Relaxed structures: Fm-3m NaCl(110) on R-3 Y6WO12(11-20)

5 cells of NaCl(110) on 2 of Y6WO12(11-20), with [1-11] along [0001]; the film is strained by −0.8% and −3.4% in the plane and +2.0% along its normal. The learned potential PET-MAD placed the film on the substrate, for up to three pairs of terminations. DFT then relaxed up to 6 Å on each side of the interface, with the rest of the substrate held and the rest of the film rigid, and the same atoms of each slab alone.

The interface (50 Cl, 50 Na, 96 O, 8 W and 48 Y atoms), relaxed in r2SCAN+rVV10:
252
Lattice="4.4848 8.139 0 -8.3522 8.139 0 0 0 53.76" pbc="T T F"
O -5.177 7.071 7.344
O 1.242 7.071 7.344
Y -4.294 9.079 7.349
Y 2.125 9.079 7.349
O -1.357 2.821 8.068
O -6.141 9.613 8.091
O 0.278 9.613 8.091
O -3.29 10.96 8.068
Y -7.148 7.634 8.233
Y -0.729 7.634 8.233
O -1.555 5.542 8.36
O -3.488 13.681 8.36
O -2.904 8.029 8.527
O 3.515 8.029 8.527
Y -3.838 5.819 8.634
Y 2.58 5.819 8.634
O 0.835 4.333 8.995
O -1.099 12.472 8.995
W -0.942 4.03 9.373
W -2.876 12.169 9.373
O -2.906 3.974 9.947
O -4.84 12.113 9.947
Y -6.392 10.443 10.174
Y 0.026 10.443 10.174
O -7.218 8.244 10.257
O -0.799 8.244 10.257
O -0.367 2.58 10.574
O -4.156 6.584 10.58
O 2.262 6.584 10.58
O -2.301 10.719 10.574
Y -2.91 8.498 10.894
Y 3.509 8.498 10.894
O -0.832 5.128 11.073
O -2.766 13.267 11.073
O -4.921 9.089 11.407
O 1.497 9.089 11.407
Y -6.097 7.112 11.725
Y 0.321 7.112 11.725
Y -3.167 5.057 11.972
Y -5.101 13.196 11.972
O -6.313 11.257 12.247
O 0.105 11.257 12.247
O -2.151 7.066 12.678
O -4.085 15.205 12.678
Y 0.025 3.763 12.826
Y -1.909 11.902 12.826
O -5.142 5.663 13.031
O 1.277 5.663 13.031
O -0.562 1.503 13.192
O -2.496 9.642 13.192
Y -4.873 9.998 13.443
Y 1.546 9.998 13.443
O -2.079 3.975 13.496
O -4.012 12.114 13.496
O -6.494 8.309 13.759
O -0.076 8.309 13.759
W 0 0 14.273
W -1.934 8.139 14.273
O -3.792 7.97 14.787
O 2.627 7.97 14.787
O 0.145 4.164 15.05
Y -5.413 6.28 15.103
Y 1.006 6.28 15.103
O -1.789 12.303 15.05
O -1.371 6.636 15.354
O -3.305 14.775 15.354
O -5.144 10.616 15.515
O 1.274 10.616 15.515
Y -1.959 4.377 15.72
Y -3.893 12.515 15.72
O 0.218 1.073 15.868
O -1.716 9.213 15.868
O -3.963 5.013 16.292
O 2.456 5.013 16.292
Y 1.284 3.069 16.55
Y -0.649 11.208 16.55
Y -4.185 9.14 16.865
Y 2.234 9.14 16.865
O -5.356 7.196 17.122
O 1.062 7.196 17.122
O -1.184 2.996 17.546
O -3.118 11.135 17.546
Y -7.36 7.832 17.695
Y -0.942 7.832 17.695
O -6.109 9.732 17.899
O 0.31 9.732 17.899
O -1.529 5.573 18.06
O -3.463 13.712 18.06
Y -3.906 5.929 18.311
Y 2.512 5.929 18.311
O -3.045 8.044 18.364
O 3.373 8.044 18.364
O 0.891 4.239 18.628
O -1.043 12.378 18.628
W -0.967 4.07 19.142
W -2.9 12.209 19.142
O -2.825 3.9 19.655
O -4.758 12.039 19.655
O -7.241 8.234 19.919
O -0.822 8.234 19.919
Y -6.38 10.349 19.972
Y 0.039 10.349 19.972
O -0.405 2.566 20.223
O -2.338 10.705 20.223
O -4.177 6.546 20.384
O 2.241 6.546 20.384
Y -2.926 8.446 20.588
Y 3.493 8.446 20.588
O -0.749 5.143 20.737
O -2.683 13.282 20.737
O -4.931 9.091 21.146
O 1.473 9.092 21.187
Y -6.12 7.142 21.391
Y 0.288 7.151 21.45
Y -3.182 5.094 21.695
Y -5.175 13.209 21.703
O -6.35 11.248 22.02
O 0.116 11.268 22.011
O -4.048 15.2 22.336
O -2.054 7.088 22.357
Y -1.9 11.889 22.501
Y -0.001 3.713 22.586
O -0.652 1.461 22.815
O -5.123 5.656 22.772
O 1.259 5.63 22.871
O -2.491 9.652 22.859
O -4.016 12.072 23.144
O -2.111 4.005 23.25
Y -4.858 9.917 23.203
Y 1.538 9.968 23.236
O -6.442 8.23 23.437
O 0.007 8.261 23.487
W 4.457 8.124 23.984
W -1.922 8.217 24.003
O -3.699 7.877 24.425
O 2.675 7.858 24.512
Y -5.487 6.401 24.7
O -1.825 12.321 24.751
O 0.033 4.167 24.917
Y 0.965 6.306 24.866
O -3.296 14.756 25.029
O -1.329 6.696 25.105
O -5.138 10.656 25.236
Y -4.001 12.571 25.233
O 0.302 1.253 25.277
Y -2.152 4.617 25.336
O -1.539 9.354 25.437
O 1.348 10.736 25.433
Y 1.432 3.026 26.094
O 2.386 5.06 26.138
O -4.191 5.304 26.109
Y -0.589 11.3 26.159
Na 2.754 9.207 26.399
Na -1.99 7.824 27.15
Cl -3.086 11.703 27.721
Cl -1.11 5.363 28.025
Na -5.362 5.892 28.253
Cl -7.15 9.448 28.299
Na -5.117 13.617 28.257
Cl 1.999 7.767 28.407
Cl 0.193 11.643 28.737
Na -0.173 3.311 29.161
Cl -4.219 7.335 30.185
Na 0.458 6.703 30.329
Cl -1.024 8.878 30.32
Cl -3.12 14.012 30.272
Cl 1.879 4.261 30.374
Na 3.879 8.232 30.39
Na -5.4 9.793 30.384
Na -1.936 11.409 30.37
Na -2.908 4.922 30.488
Cl -1.764 2.463 30.826
Na -5.924 6.59 32.337
Na 0.785 9.746 32.332
Cl -1.209 5.772 32.401
Cl 2.201 7.37 32.425
Na -2.535 8.167 32.364
Cl -7.117 9.026 32.38
Cl -3.711 10.659 32.36
Cl -0.269 12.296 32.43
Na -4.838 13.146 32.399
Na 0.021 3.334 32.556
Cl -1.762 2.511 34.426
Cl 1.702 4.139 34.426
Na -2.984 4.953 34.426
Na 0.48 6.581 34.426
Cl -4.206 7.394 34.426
Na 3.944 8.208 34.426
Cl -0.742 9.022 34.426
Na -5.428 9.836 34.426
Na -1.964 11.464 34.426
Cl -3.186 13.906 34.426
Na -0.03 3.325 36.427
Cl -1.252 5.767 36.427
Na -5.939 6.58 36.427
Cl 2.212 7.394 36.427
Na -2.474 8.208 36.427
Cl -7.16 9.022 36.427
Na 0.99 9.836 36.427
Cl -3.696 10.65 36.427
Cl -0.232 12.278 36.427
Na -4.918 13.092 36.427
Cl -1.762 2.511 38.429
Cl 1.702 4.139 38.429
Na -2.984 4.953 38.429
Na 0.48 6.581 38.429
Cl -4.206 7.394 38.429
Na 3.944 8.208 38.429
Cl -0.742 9.022 38.429
Na -5.428 9.836 38.429
Na -1.964 11.464 38.429
Cl -3.186 13.906 38.429
Na -0.03 3.325 40.43
Cl -1.252 5.767 40.43
Na -5.939 6.58 40.43
Cl 2.212 7.394 40.43
Na -2.474 8.208 40.43
Cl -7.16 9.022 40.43
Na 0.99 9.836 40.43
Cl -3.696 10.65 40.43
Cl -0.232 12.278 40.43
Na -4.918 13.092 40.43
Na -2.987 4.95 42.399
Na 0.478 6.578 42.399
Na 3.942 8.206 42.399
Na -5.431 9.834 42.399
Na -1.966 11.462 42.399
Cl -1.759 2.51 42.452
Cl 1.705 4.138 42.452
Cl -4.203 7.394 42.452
Cl -0.739 9.022 42.452
Cl -3.182 13.905 42.452
Cl -1.251 5.762 44.4
Cl 2.214 7.39 44.4
Cl -7.159 9.018 44.4
Cl -3.695 10.646 44.4
Cl -0.23 12.274 44.4
Na -0.021 3.325 44.498
Na -5.929 6.58 44.498
Na -2.465 8.208 44.498
Na 1 9.836 44.498
Na -4.909 13.092 44.498
Na -2.987 4.948 46.261
Na 0.478 6.576 46.261
Na 3.942 8.204 46.261
Na -5.431 9.832 46.261
Na -1.966 11.46 46.261
Cl -1.753 2.509 46.472
Cl 1.711 4.136 46.472
Cl -4.197 7.392 46.472
Cl -0.733 9.02 46.472
Cl -3.177 13.903 46.472

The strained slab of Fm-3m NaCl(110) alone (50 Cl and 50 Na atoms), relaxed in r2SCAN+rVV10:
100
Lattice="4.4848 8.139 0 -8.3522 8.139 0 0 0 32" pbc="T T F"
Cl -1.233 5.766 6.957
Cl 2.23 7.394 6.959
Cl -7.145 9.024 6.956
Cl -3.678 10.648 6.958
Cl -0.217 12.28 6.958
Na -0.021 3.325 7.164
Na -5.931 6.582 7.162
Na -2.464 8.206 7.163
Na 0.998 9.837 7.162
Na -4.908 13.091 7.162
Na -2.969 4.955 8.922
Na 0.499 6.584 8.923
Na 3.961 8.211 8.924
Na -5.413 9.838 8.922
Na -1.948 11.466 8.921
Cl -1.752 2.511 9.029
Cl 1.714 4.139 9.029
Cl -4.195 7.395 9.028
Cl -0.73 9.022 9.028
Cl -3.174 13.905 9.027
Na -0.021 3.329 11.03
Cl -1.24 5.771 10.977
Na -5.929 6.582 11.03
Cl 2.225 7.396 10.98
Na -2.464 8.211 11.029
Cl -7.147 9.025 10.977
Na 0.999 9.838 11.032
Cl -3.682 10.655 10.98
Cl -0.219 12.281 10.982
Na -4.908 13.095 11.03
Cl -1.753 2.516 12.997
Cl 1.711 4.143 12.997
Na -2.975 4.957 12.997
Na 0.489 6.585 12.997
Cl -4.197 7.399 12.997
Na 3.954 8.213 12.997
Cl -0.733 9.027 12.997
Na -5.419 9.841 12.997
Na -1.955 11.469 12.997
Cl -3.177 13.91 12.997
Na -0.021 3.329 14.999
Cl -1.243 5.771 14.999
Na -5.929 6.585 14.999
Cl 2.221 7.399 14.999
Na -2.465 8.213 14.999
Cl -7.151 9.027 14.999
Na 1 9.841 14.999
Cl -3.687 10.655 14.999
Cl -0.222 12.282 14.999
Na -4.909 13.096 14.999
Cl -1.753 2.516 17
Cl 1.711 4.143 17
Na -2.975 4.957 17
Na 0.489 6.585 17
Cl -4.197 7.399 17
Na 3.954 8.213 17
Cl -0.733 9.027 17
Na -5.419 9.841 17
Na -1.955 11.469 17
Cl -3.177 13.91 17
Na -0.021 3.329 19.002
Cl -1.243 5.771 19.002
Na -5.929 6.585 19.002
Cl 2.221 7.399 19.002
Na -2.465 8.213 19.002
Cl -7.151 9.027 19.002
Na 1 9.841 19.002
Cl -3.687 10.655 19.002
Cl -0.222 12.282 19.002
Na -4.909 13.096 19.002
Cl -1.75 2.515 21.023
Cl 1.715 4.143 21.023
Na -2.978 4.955 20.97
Na 0.487 6.583 20.97
Cl -4.194 7.398 21.023
Na 3.951 8.211 20.97
Cl -0.729 9.026 21.023
Na -5.421 9.838 20.97
Na -1.957 11.466 20.97
Cl -3.173 13.91 21.023
Cl -1.241 5.767 22.972
Cl 2.223 7.395 22.972
Cl -7.149 9.023 22.972
Cl -3.685 10.65 22.972
Cl -0.221 12.278 22.972
Na -0.012 3.329 23.07
Na -5.92 6.585 23.07
Na -2.455 8.213 23.07
Na 1.009 9.841 23.07
Na -4.899 13.096 23.07
Na -2.978 4.953 24.833
Na 0.487 6.581 24.833
Na 3.951 8.209 24.833
Na -5.421 9.836 24.833
Na -1.957 11.464 24.833
Cl -1.744 2.513 25.044
Cl 1.72 4.141 25.044
Cl -4.188 7.396 25.044
Cl -0.723 9.024 25.044
Cl -3.167 13.908 25.044
